Relaxed structures from a DFT study of one Hf atom on free-standing pristine hexagonal bilayer SiO2

They can include metastable forms and reference structures, such as a clean host or a free molecule. Learned potentials proposed many of the starting structures, and made any amorphous part.

A slab (HfO56Si28, net moment 2 μB), relaxed in r2SCAN+rVV10:
85
Lattice="13.1546 4.5569 0 -10.5236 9.1137 0 0 0 18" pbc="T T F"
O -1.305 3.394 5.986
Si -2.546 2.503 6.686
O 9.221 7.809 7.094
O 1.194 2.431 7.263
Si -0.246 3.265 7.3
O -1.363 6.801 7.336
O 5.493 4.456 7.446
O 3.98 6.559 7.434
O -4.029 6.835 7.444
O 1.355 7.114 7.363
O 3.87 2.349 7.476
O 6.688 6.817 7.458
O -6.661 7.247 7.498
O -2.556 9.078 7.487
O -3.972 11.223 7.484
O -1.295 11.448 7.543
O 3.775 11.528 7.548
O 11.448 4.003 7.593
O 0.275 4.76 7.575
O 3.222 8.998 7.591
O 7.307 9.372 7.621
O -8.238 9.299 7.674
O 1.183 10.581 7.729
Si 0.062 6.308 7.915
Si 7.816 7.878 7.944
Si 2.466 1.747 8.035
Si 5.281 2.957 8.006
Si 5.389 5.974 7.968
Si -5.451 6.323 8.038
Si -2.66 7.543 7.966
Si 2.797 7.501 8
Si -2.591 10.595 8.031
Si -8.073 7.76 8.096
Si 2.742 10.428 8.139
Si 0.184 11.797 8.121
Hf 11.792 5.68 8.58
O 0.016 6.485 9.505
O 8.059 7.663 9.531
O 2.556 1.876 9.649
O 5.294 2.948 9.617
O 5.333 5.986 9.574
O -5.35 6.359 9.641
O 2.694 7.423 9.61
O -2.645 7.469 9.579
O -2.57 10.579 9.641
O -8.019 7.564 9.69
O 2.767 10.513 9.746
O 0.063 12.026 9.731
O 10.371 6.018 9.8
O -0.057 1.744 9.928
O -0.076 4.322 10.996
Si -0.006 5.941 11.015
Si -0.062 2.71 11.234
Si 5.322 2.951 11.231
Si 5.316 5.997 11.184
Si -5.308 6.185 11.241
Si 2.629 7.405 11.224
Si -2.583 7.468 11.196
Si 7.896 7.651 11.153
Si 2.588 1.629 11.261
Si -7.967 7.616 11.299
Si -2.578 10.522 11.251
Si 0.024 12.064 11.345
Si 10.432 6.041 11.431
Si 2.661 10.493 11.35
O 6.548 6.919 11.643
O 5.463 4.484 11.732
O -5.312 4.626 11.652
O -1.335 6.566 11.701
O 1.33 6.553 11.71
O -2.447 8.986 11.726
O -8.011 9.182 11.689
O 3.966 2.281 11.795
O 3.951 6.642 11.75
O -6.599 6.946 11.843
O -3.95 6.853 11.791
O 2.608 8.93 11.798
O -3.95 11.195 11.768
O 10.521 4.482 11.89
O 9.104 6.844 11.871
O -1.321 11.335 11.851
O 1.334 11.267 11.867
O 3.95 11.312 11.905
O -1.432 2.292 12.014
O 1.339 2.379 11.98

A slab (HfO56Si28), relaxed in r2SCAN+rVV10:
85
Lattice="13.1546 4.5569 0 -10.5236 9.1137 0 0 0 18" pbc="T T F"
O 0.251 2.107 6.487
Hf -9.897 9.329 6.538
O 4.147 2.151 6.923
O -0.071 4.708 6.948
O 6.777 2.513 7.032
O 5.223 4.611 7.028
O -1.42 6.938 7.012
O 1.187 7.121 7.021
O -2.687 9.213 7.047
O 10.768 4.666 7.061
O 3.765 6.786 7.059
O -4.048 6.893 7.085
O 6.321 7.091 7.113
O 2.815 9.267 7.101
O -1.125 11.41 7.076
O 1.542 11.616 7.066
O 4.054 11.737 7.127
O -4.836 4.35 7.17
O -6.646 6.156 7.153
O 8.767 6.31 7.173
O -2.038 2.86 7.255
Si 2.972 1.071 7.402
Si -0.448 3.203 7.417
Si 5.328 3.064 7.52
Si -0.072 6.222 7.517
O -6.758 8.7 7.549
Si 5.127 6.113 7.601
Si -2.726 7.688 7.584
Si 2.575 7.719 7.592
Si -2.529 10.734 7.578
Si 0.137 12.251 7.629
Si -5.134 5.852 7.67
Si 10.28 6.104 7.673
Si 7.775 7.474 7.683
Si 2.789 10.77 7.677
Si -7.545 7.329 7.782
O 2.755 1.553 8.987
O -0.07 3.056 8.986
O 5.319 3.061 9.136
O -0.023 6.173 9.124
O 5.175 6.082 9.212
O -2.692 7.656 9.195
O 2.579 7.708 9.2
O -2.527 10.69 9.186
O 0.113 12.21 9.233
O -5.163 5.976 9.282
O 10.329 5.955 9.265
O -7.844 7.091 9.331
O 7.794 7.528 9.293
O 2.714 10.733 9.272
Si 2.657 1.484 10.578
Si -0.005 3.026 10.599
Si 5.253 3.018 10.743
Si -0.004 6.083 10.732
Si 5.206 6.053 10.825
Si -2.629 7.614 10.807
Si 2.601 7.621 10.812
Si -2.599 10.661 10.796
Si -5.21 6.03 10.9
Si 10.485 6.069 10.86
Si -7.836 7.487 10.894
Si 7.846 7.548 10.905
Si 2.676 10.661 10.9
Si 0.045 12.182 10.857
O 1.288 2.194 11.076
O -7.848 9.07 11.123
O 3.929 2.245 11.235
O -1.342 2.347 11.211
O 0.069 4.537 11.17
O 5.223 4.525 11.326
O -1.328 6.801 11.299
O 3.884 6.813 11.346
O 1.273 6.872 11.316
O -2.578 9.138 11.335
O -3.946 11.385 11.299
O -1.297 11.441 11.347
O 10.596 4.568 11.44
O -3.912 6.841 11.401
O 6.503 6.815 11.415
O 9.16 6.779 11.443
O 2.649 9.128 11.38
O 7.917 9.068 11.442
O 1.335 11.389 11.401
O -6.504 6.802 11.488
O 3.975 11.391 11.513

A slab (HfO56Si28), relaxed in r2SCAN+rVV10:
85
Lattice="13.1546 4.5569 0 -10.5236 9.1137 0 0 0 18" pbc="T T F"
O -6.491 6.869 6.435
O -7.927 9.1 6.427
O -1.335 2.266 6.502
O 1.301 2.274 6.547
O -5.248 4.572 6.483
O -3.844 6.84 6.513
O 6.559 6.816 6.542
O 9.156 6.829 6.505
O 3.947 2.226 6.575
O -0.008 4.534 6.587
O 5.231 4.523 6.597
O 1.379 6.786 6.612
O -1.228 6.856 6.596
O 3.971 6.855 6.623
O -2.574 9.139 6.622
O 2.588 9.121 6.65
O 4.003 11.326 6.615
O -3.92 11.398 6.65
O -1.264 11.411 6.818
O 10.508 4.577 6.894
O 1.377 11.458 6.874
Si 2.603 1.473 7.043
Si -5.189 6.098 7.004
Si -7.824 7.59 6.99
Si -0.028 3.006 7.086
Si 5.245 3.005 7.137
Si 0.055 6.048 7.135
Si 5.267 6.049 7.125
Si 10.484 6.163 7.126
Si -2.554 7.604 7.115
Si 7.857 7.62 7.054
Si 2.653 7.6 7.175
Si -2.614 10.635 7.222
Si 2.7 10.613 7.276
Si 0.037 12.164 7.416
O -5.154 6.113 8.617
O -7.661 7.72 8.587
O 2.541 1.413 8.67
O -0.046 2.947 8.71
O 5.16 2.963 8.749
O 0.073 5.987 8.747
O 5.312 5.994 8.736
O 10.466 6.524 8.691
O -2.538 7.584 8.729
O 7.79 7.687 8.668
O 2.665 7.563 8.783
O -2.721 10.579 8.828
O 2.844 10.516 8.859
O 0.015 12.111 9.033
Si -5.133 6.173 10.227
Si -7.606 7.497 10.165
Si 2.486 1.39 10.265
Si -0.13 2.93 10.314
Si 5.308 5.997 10.347
Si 10.249 6.365 10.268
Si -2.494 7.519 10.34
Si 7.743 7.795 10.28
Si 5.13 2.934 10.357
Si 0.112 5.991 10.355
Si 2.709 7.579 10.399
Si -2.761 10.555 10.435
O 9.568 4.931 10.548
Si 3.089 10.628 10.504
Si -0.417 12.506 10.548
O 4.777 10.729 10.603
O -6.09 7.4 10.687
O 3.761 2.177 10.847
O -3.678 6.521 10.809
O 6.657 6.743 10.85
O 9.223 7.46 10.84
O -8.236 8.925 10.799
O 7.457 9.313 10.757
O 1.108 2.006 10.872
O -1.428 2.132 10.903
O -0.017 4.443 10.863
O 5.218 4.462 10.883
O 1.458 6.673 10.909
O 4.045 6.816 10.898
O -1.129 6.868 10.886
O -2.648 9.018 10.931
O -4.169 11.177 10.932
O 2.685 9.08 10.975
O -1.566 11.47 11.019
Hf 2.654 13.078 11.401
O 0.81 12.542 11.573

A slab (HfO56Si28), relaxed in r2SCAN+rVV10:
85
Lattice="13.1546 4.5569 0 -10.5236 9.1137 0 0 0 18" pbc="T T F"
O -1.361 2.336 6.698
O 10.425 4.572 6.695
O 9.167 6.878 6.686
O 7.842 9.136 6.749
O 1.319 2.313 6.798
O 6.577 2.278 6.769
O 5.239 4.549 6.793
O -3.955 6.843 6.804
O -1.329 6.8 6.778
O 1.318 6.826 6.773
O 3.934 6.845 6.79
O 6.547 6.834 6.752
O -6.586 6.868 6.811
O -7.914 9.12 6.809
O -2.601 9.099 6.783
O 1.282 11.392 6.79
O 3.942 11.377 6.807
O 3.942 2.263 6.863
O 2.598 9.128 6.875
O -1.321 11.397 7.045
O 0 4.543 7.064
Si 10.466 6.111 7.228
Si 5.271 3.037 7.348
Si -5.277 6.082 7.327
Si 5.247 6.074 7.323
Si -2.627 7.58 7.341
Si 7.856 7.613 7.279
Si 2.61 1.517 7.362
Si -0.034 2.973 7.37
Si 0.001 6.122 7.381
Si -7.91 7.602 7.353
Si 2.621 7.587 7.351
Si -2.68 10.596 7.374
Si 2.61 10.66 7.36
Si 0.018 12.215 7.361
O 10.544 6.063 8.849
O -5.268 6.054 8.934
O 5.256 6.07 8.932
O 7.888 7.59 8.88
O 2.53 1.492 8.98
O -0.087 2.653 8.997
O 5.311 3.043 8.957
Hf 12.571 4.872 9.035
O 0.02 6.33 8.967
O -7.92 7.603 8.967
O -2.607 7.57 8.956
O 2.634 7.558 8.96
O -2.854 10.492 8.961
O 2.587 10.774 8.978
O 0.254 12.41 8.99
Si -5.255 6.011 10.547
Si 5.301 6.079 10.547
Si 7.983 7.527 10.497
Si 2.626 1.503 10.603
Si -0.024 2.982 10.643
Si 5.282 3.042 10.571
Si 10.712 5.959 10.603
Si 0.044 6.132 10.56
Si -2.627 7.547 10.575
Si -7.874 7.579 10.586
Si 2.666 7.604 10.573
Si -2.681 10.563 10.556
Si 2.622 10.677 10.602
Si 0.003 12.201 10.639
O 0.14 4.563 10.878
O 9.314 6.794 10.944
O -1.275 11.258 10.882
O 6.66 6.768 11.046
O 3.957 2.273 11.07
O 6.597 2.292 11.143
O 5.242 4.562 11.094
O -6.572 6.776 11.085
O -3.94 6.771 11.084
O -1.307 6.798 11.138
O 4.009 6.883 11.094
O 7.919 9.047 11.055
O -7.82 9.097 11.133
O -2.672 9.06 11.137
O 2.646 9.138 11.061
O 3.958 11.396 11.14
O 1.328 2.273 11.183
O 1.354 6.862 11.153
O 1.294 11.39 11.184
O -1.411 2.527 11.314
O 10.212 4.515 11.306

A slab (HfO56Si28), relaxed in r2SCAN+rVV10:
85
Lattice="13.1546 4.5569 0 -10.5236 9.1137 0 0 0 18" pbc="T T F"
O -1.358 2.291 6.485
O 9.123 6.863 6.512
O 3.914 2.24 6.65
O 1.281 2.273 6.597
O -0.015 4.544 6.618
O -5.285 4.604 6.556
O 6.529 6.84 6.597
O -6.543 6.885 6.554
O -3.886 6.865 6.583
O -7.964 9.104 6.556
O 6.564 2.275 6.698
O 5.212 4.533 6.663
O -1.267 6.848 6.652
O 1.344 6.811 6.683
O 3.945 6.861 6.699
O -2.589 9.145 6.671
O 2.565 9.135 6.828
O 3.959 11.334 6.789
O -1.312 11.435 6.76
O 10.481 4.601 6.865
O 1.328 11.468 6.922
Si 2.578 1.49 7.141
Si -0.054 3.011 7.098
Si -5.224 6.124 7.093
Si 10.458 6.183 7.103
Si -7.863 7.604 7.138
Si 7.832 7.642 7.098
Si 5.223 3.01 7.201
Si 0.022 6.051 7.186
Si 5.252 6.058 7.191
Si -2.583 7.617 7.173
Si 2.627 7.589 7.267
Si -2.63 10.652 7.253
Si 2.627 10.647 7.401
Si -0.036 12.189 7.416
O -0.094 2.94 8.726
O -5.172 6.144 8.705
O 10.465 6.569 8.668
O -7.704 7.719 8.733
O 7.786 7.696 8.715
O 2.51 1.461 8.764
O 5.151 2.981 8.811
O 0.045 5.964 8.799
O 5.315 6.016 8.803
O -2.553 7.589 8.786
O 2.646 7.499 8.875
O -2.694 10.61 8.86
O 2.688 10.617 9.014
O -0.136 12.129 9.007
Si 10.168 6.34 10.219
Si -0.166 2.902 10.321
Si -5.153 6.198 10.315
Si -7.657 7.567 10.325
Si 7.758 7.819 10.327
Si 2.487 1.421 10.369
Si 5.154 2.938 10.419
Si 0.048 5.953 10.406
Si 5.349 5.984 10.414
Si -2.504 7.558 10.397
O 9.38 4.971 10.462
Si 2.695 7.449 10.481
Si -2.703 10.606 10.476
Si 3.071 10.469 10.582
Si -0.348 12.599 10.595
O 4.662 10.81 10.739
O -6.145 7.361 10.826
O 9.271 7.517 10.843
O 7.459 9.322 10.828
O -1.43 1.934 10.871
O 1.082 2.056 10.931
O 3.75 2.26 10.92
O -0.191 4.405 10.897
O 5.31 4.459 10.95
O -3.699 6.58 10.885
O 6.672 6.778 10.913
O -1.143 6.885 10.939
O -8.146 9.006 10.937
O 1.437 6.551 10.978
O 4.045 6.734 10.986
O -2.6 9.06 10.97
O -4.151 11.16 10.965
O 2.694 8.963 11.05
O -1.52 11.516 11.073
Hf 12.522 4.342 11.458
O 2.375 11.564 11.515

A slab (HfO56Si28, net moment 2 μB), relaxed in r2SCAN+rVV10:
85
Lattice="13.1546 4.5569 0 -10.5236 9.1137 0 0 0 18" pbc="T T F"
O 1.296 2.315 5.782
O 3.925 2.289 5.788
O 5.272 4.543 5.794
O -5.259 4.559 5.827
O 0.042 4.627 5.79
O -3.9 6.822 5.819
O 6.624 6.807 5.825
O -6.547 6.863 5.828
O -1.249 6.89 5.801
O 1.399 6.897 5.812
O 4.018 6.866 5.816
O -7.887 9.141 5.808
O -1.316 2.329 5.887
O 9.235 6.844 5.906
O -2.615 9.122 5.894
O 2.693 9.176 5.933
O -3.947 11.375 5.877
O 3.958 11.449 5.947
O -1.313 11.425 6.027
O 10.56 4.572 6.104
O 1.311 11.407 6.141
Si 2.601 1.548 6.332
Si 5.241 3.029 6.344
Si 0.014 3.113 6.346
Si 0.076 6.144 6.338
Si -5.234 6.083 6.352
Si 5.303 6.055 6.351
Si -7.846 7.641 6.393
Si -2.587 7.583 6.366
Si 2.717 7.632 6.382
Si 7.904 7.603 6.389
Si 10.551 6.13 6.502
Si -2.64 10.631 6.458
Si 2.68 10.668 6.547
Si -0.019 12.168 6.665
O 2.546 1.558 7.946
O 5.171 3.015 7.953
O 0.054 3.194 7.952
O 5.316 5.994 7.965
O -5.223 6.079 7.963
O 0.108 6.185 7.952
O -2.567 7.508 7.979
O 2.777 7.575 7.99
O 7.845 7.628 8.002
O -7.754 7.699 8.002
O 10.552 6.268 8.107
O -2.725 10.57 8.077
O 2.796 10.629 8.155
O -0.124 12.14 8.27
Si 2.486 1.601 9.557
Si 5.112 2.978 9.557
Si 0.033 3.253 9.56
Si 5.317 5.936 9.575
Si -5.209 6.073 9.572
Si 0.188 6.209 9.562
Si -2.56 7.422 9.585
Si 2.821 7.57 9.598
Si 7.792 7.648 9.611
Si -7.686 7.728 9.611
Si 10.572 6.446 9.71
Si -2.941 10.423 9.652
Si 2.983 10.559 9.757
O 1.065 2.135 10.092
O 3.637 2.606 10.073
O -1.453 2.975 10.103
O 5.531 4.429 10.108
O 0.479 4.711 10.076
O -3.752 6.487 10.105
O 3.904 6.492 10.112
O -1.194 6.791 10.137
O 6.531 6.812 10.149
O -6.277 7.141 10.118
O 1.354 7.166 10.116
O -7.806 9.239 10.143
O 7.603 9.162 10.122
O -4.384 10.969 10.095
O 9.14 7 10.204
O -2.744 8.918 10.163
O 3.209 9.017 10.174
O 4.28 11.393 10.211
Hf 0.11 12.252 10.224
O 10.912 5.041 10.404
O -1.804 11.329 10.425
O 1.693 11.181 10.484
Si -1.64 11.64 12.218

A slab (HfO56Si28, net moment 2 μB), relaxed in r2SCAN+rVV10:
85
Lattice="13.1546 4.5569 0 -10.5236 9.1137 0 0 0 18" pbc="T T F"
O -1.356 2.334 5.908
O 0.075 4.636 6.219
O 9.085 6.848 6.205
O 1.304 2.236 6.375
O 10.528 4.557 6.365
Si -0.079 3.083 6.631
O 5.232 4.546 6.581
O -5.253 4.583 6.631
Si 10.494 6.181 6.622
O -6.64 6.821 6.623
O -1.359 6.777 6.621
O 3.901 6.823 6.591
O -3.996 6.933 6.6
O 1.264 6.923 6.627
O 6.519 6.877 6.634
O -2.512 9.145 6.595
O 2.639 9.153 6.625
O -4.022 11.33 6.588
O 3.856 11.494 6.669
O -7.88 9.144 6.779
O 1.219 11.388 6.778
O 3.851 2.334 7.082
Si -0.002 6.022 7.064
Si -5.279 6.11 7.143
Si 5.22 6.071 7.14
Si -2.63 7.616 7.139
Si 2.615 7.621 7.148
Si 7.91 7.58 7.061
O -1.396 11.546 7.072
Si 5.282 3.071 7.237
Si -7.923 7.592 7.214
Si -2.714 10.616 7.236
Si 2.59 10.649 7.213
Si 2.461 1.552 7.279
Si -0.002 12.326 7.268
O -0.281 3.035 8.215
O 10.619 6.327 8.206
O 0.031 5.809 8.669
O 5.194 6.027 8.749
O -5.271 6.137 8.75
O 8.088 7.46 8.666
O -2.636 7.607 8.748
O 5.592 3.218 8.803
O -7.926 7.51 8.822
O 2.661 7.621 8.755
O -2.973 10.409 8.804
O 2.64 10.61 8.822
O 1.995 1.488 8.881
O 0.294 12.705 8.872
Hf -0.801 1.315 8.994
Si 0.025 5.854 10.296
Si 8.039 7.495 10.291
Si 5.325 3.043 10.377
Si -5.229 6.031 10.356
Si 5.292 6.051 10.36
Si -7.887 7.513 10.434
Si -2.577 7.533 10.359
Si 2.631 7.528 10.364
Si -2.687 10.545 10.377
Si 2.606 10.57 10.433
Si 2.516 1.501 10.478
Si 0.014 12.264 10.473
O 3.968 2.188 10.58
O -1.303 11.353 10.579
O 1.378 6.609 10.796
O -1.246 6.737 10.788
O 6.698 6.718 10.782
O 7.922 9.038 10.78
O -6.544 6.781 10.944
O -3.898 6.77 10.897
O 4.024 6.901 10.902
O 2.492 9.042 10.94
O -7.928 9.057 10.921
O 1.32 11.421 10.922
Si -0.097 2.748 11.035
O -0.054 4.393 10.966
O 5.201 4.543 10.967
Si 10.775 6.041 11.036
O 9.336 6.834 10.979
O -2.553 9.044 10.965
O 3.956 11.286 10.976
O -3.939 11.354 11.022
O 1.47 2.283 11.43
O 10.388 4.451 11.419
O -1.318 2.256 12.092

A slab (HfO56Si28, net moment 2 μB), relaxed in r2SCAN+rVV10:
85
Lattice="13.1546 4.5569 0 -10.5236 9.1137 0 0 0 18" pbc="T T F"
O 1.309 11.413 5.908
O 10.451 4.695 6.566
O 4.098 11.335 6.581
O 1.368 2.338 7.024
O -5.231 4.582 6.978
O 6.599 6.798 7.03
O -3.93 6.934 7.035
O 2.542 9.268 7.046
Si 2.522 10.915 6.973
O -1.202 11.442 7.007
Si 0.254 12.203 6.954
O 4.039 2.215 7.06
O -1.281 2.313 7.082
O 0.028 4.633 7.056
O 5.13 4.612 7.097
O -1.292 6.929 7.103
O -7.935 9.11 7.08
O 6.698 2.457 7.203
O 1.355 6.928 7.22
O 3.972 7.035 7.22
O -2.614 9.233 7.214
O -6.555 6.87 7.385
O 9.248 6.881 7.445
Si 10.585 5.992 7.52
Si -8.002 7.554 7.528
Si 2.668 1.534 7.568
Si 0.048 3.104 7.566
Si 5.28 3.091 7.636
Si -5.171 6.076 7.618
Si 0.015 6.149 7.645
Si 5.242 6.135 7.639
Si -2.619 7.681 7.642
Si 7.836 7.651 7.625
Si 2.627 7.808 7.713
Si -2.494 10.777 7.7
Hf 1.808 12.371 9.005
O 10.885 5.519 9.113
O -8.482 7.564 9.132
O 2.617 1.546 9.18
O 0.071 3.072 9.178
O 5.188 3.072 9.245
O -4.933 5.911 9.197
O 7.536 7.809 9.194
O -0.056 6.056 9.251
O 5.313 6.059 9.251
O -2.651 7.591 9.252
O 2.633 7.859 9.338
O -2.449 10.811 9.327
O 2.341 10.654 9.788
O 0.078 11.905 9.792
Si 10.569 5.916 10.714
Si -8.048 7.512 10.739
Si 2.613 1.482 10.788
Si 0 3.029 10.785
Si -5.218 6.02 10.771
Si 7.838 7.603 10.755
Si 5.214 3.029 10.851
Si -0.03 6.061 10.857
Si 5.268 6.061 10.861
O 9.195 6.73 10.878
Si -2.662 7.598 10.861
Si 2.621 7.642 10.94
Si -2.616 10.674 10.934
O -6.675 6.699 10.968
O -1.367 2.285 11.215
O -7.861 9.042 11.228
O 1.249 2.162 11.332
O 3.881 2.277 11.376
O -5.176 4.525 11.409
O 0.02 4.525 11.378
O 5.256 4.542 11.41
O -1.377 6.773 11.402
O 1.286 6.835 11.371
O 3.936 6.806 11.371
O 6.596 6.812 11.417
O -4.035 6.919 11.407
O -2.592 9.121 11.373
Si 2.533 10.588 11.371
O -4.026 11.327 11.369
Si -0.036 12.066 11.377
O 10.544 4.577 11.622
O 3.932 11.405 11.638
O 2.646 9.031 11.783
O -1.458 11.429 11.796
O 1.262 11.351 12.092

A slab (HfO56Si28), relaxed in r2SCAN+rVV10:
85
Lattice="13.1546 4.5569 0 -10.5236 9.1137 0 0 0 18" pbc="T T F"
Hf 0.114 0.642 6.541
O 11.442 5.82 6.486
O 0.194 4.659 6.925
O 9.029 6.843 6.949
O -1.394 6.822 7.029
O 3.82 6.83 7.049
O 6.423 6.789 7.013
O 1.2 7.117 7.034
O 7.569 9.139 7.022
O 5.149 4.491 7.086
O -4.006 6.648 7.059
O -6.629 7.065 7.102
O -2.992 9.014 7.114
O 2.697 9.281 7.078
O -8.149 9.373 7.128
O 1.333 11.654 7.063
O 3.855 11.693 7.068
O 4.49 1.87 7.156
O 6.959 2.538 7.171
O -1.092 10.742 7.174
O 9.645 4.216 7.258
Si 0.547 3.102 7.403
Si 10.144 5.764 7.418
O 2.231 3.049 7.535
Si -0.003 6.138 7.522
Si 7.718 7.6 7.518
Si 5.122 6.033 7.585
Si -5.409 6.083 7.593
Si -2.743 7.49 7.602
Si 2.581 7.726 7.579
Si 2.602 10.794 7.63
Si 5.508 3.03 7.672
Si -7.944 7.794 7.678
Si -2.596 10.464 7.684
Si -0.158 11.949 7.674
Si 3.022 1.682 7.78
O 0.033 3.154 8.992
O 10.463 6.02 8.986
O -0.004 6.129 9.138
O 7.786 7.617 9.125
O 5.167 6.046 9.196
O -5.398 6.082 9.2
O -2.692 7.517 9.213
O 2.62 7.706 9.188
O 2.625 10.754 9.235
O 3.071 1.311 9.331
O 5.387 3.068 9.283
O -7.948 7.712 9.273
O -2.635 10.508 9.294
O -0.004 11.916 9.266
Si 0.034 3.038 10.582
Si 10.521 6.06 10.599
Si 0 6.052 10.745
Si 7.873 7.588 10.732
Si -5.311 6.057 10.813
Si 5.234 6.081 10.808
Si -2.651 7.529 10.825
Si 2.61 7.63 10.798
Si 2.74 1.51 10.896
Si 5.316 3.054 10.901
Si -7.905 7.643 10.901
Si -2.625 10.563 10.906
Si 2.616 10.681 10.858
Si -0.024 12.109 10.861
O -1.274 2.22 11.077
O 1.357 2.278 11.134
O 0.022 4.52 11.238
O 10.454 4.563 11.212
O 9.242 6.867 11.172
O -3.977 6.777 11.347
O -1.327 6.768 11.327
O 1.302 6.838 11.3
O 6.581 6.814 11.3
O 3.932 6.874 11.336
O 2.601 9.148 11.349
O 7.843 9.089 11.316
O 5.277 4.583 11.403
O -6.599 6.84 11.381
O -2.648 9.034 11.416
O -1.308 11.327 11.444
O -3.913 11.373 11.443
O 1.324 11.442 11.443
O 3.941 11.414 11.403
O 3.994 2.329 11.487
O -7.875 9.132 11.514

A slab (HfO56Si28), relaxed in r2SCAN+rVV10:
85
Lattice="13.1546 4.5569 0 -10.5236 9.1137 0 0 0 18" pbc="T T F"
O 1.816 1.131 6.427
Hf -0.03 0.603 6.588
O 4.189 2.202 6.985
O -0.065 4.596 7.024
O 6.792 2.496 7.07
O 5.272 4.653 7.07
O 3.752 6.8 7.116
O -1.424 6.859 7.102
O 1.164 7.001 7.092
O -2.598 9.211 7.119
O 2.645 9.227 7.137
O 4.052 11.539 7.099
O 1.512 11.656 7.127
O -4.833 4.358 7.244
O 10.861 4.744 7.199
O -6.603 6.207 7.166
O -4.037 6.928 7.152
O 6.301 7.15 7.192
O -1.139 11.495 7.154
O 8.713 6.271 7.31
O -2.15 2.937 7.398
O -6.942 8.737 7.441
Si 3.043 1.161 7.452
Si -0.462 3.046 7.491
Si 5.384 3.117 7.567
Si -0.088 6.096 7.602
Si 2.512 7.679 7.646
Si -2.508 10.738 7.645
Si -5.121 5.875 7.723
Si 5.118 6.152 7.662
Si -7.626 7.307 7.732
Si -2.688 7.675 7.655
Si 2.753 10.74 7.686
Si 0.138 12.28 7.735
Si 10.229 6.171 7.834
Si 7.757 7.498 7.774
O 2.613 1.544 8.971
O -0.21 3.155 9.136
O 5.345 3.094 9.175
O -0.043 6.11 9.217
O -5.167 5.982 9.335
O 5.162 6.087 9.273
O -7.842 7.163 9.311
O -2.691 7.677 9.266
O 2.55 7.682 9.255
O -2.538 10.709 9.252
O 2.671 10.724 9.29
O 0.084 12.258 9.329
O 10.278 5.947 9.412
O 7.778 7.556 9.384
Si 2.589 1.504 10.589
Si -0.073 3.059 10.72
Si 5.238 3.037 10.781
Si -0.031 6.072 10.825
Si -5.234 6.05 10.949
Si 5.177 6.067 10.887
Si -7.861 7.511 10.879
Si -2.645 7.622 10.877
Si 2.568 7.623 10.866
Si -2.621 10.667 10.865
Si 2.652 10.664 10.914
Si 10.447 6.08 11.008
Si 7.814 7.572 10.997
Si 0.021 12.198 10.957
O 1.248 2.213 11.125
O -7.882 9.095 11.122
O 3.888 2.262 11.184
O 0.037 4.55 11.347
O -1.379 2.345 11.376
O 6.544 2.273 11.352
O 5.199 4.533 11.381
O -1.351 6.814 11.378
O 3.85 6.813 11.405
O 1.242 6.887 11.388
O -2.606 9.149 11.405
O 2.633 9.137 11.414
O -1.323 11.446 11.426
O -6.535 6.838 11.497
O 6.467 6.833 11.488
O -3.938 6.857 11.461
O 7.874 9.098 11.519
O 1.322 11.396 11.453
O 3.958 11.406 11.499
O 10.552 4.571 11.573
O 9.115 6.801 11.566
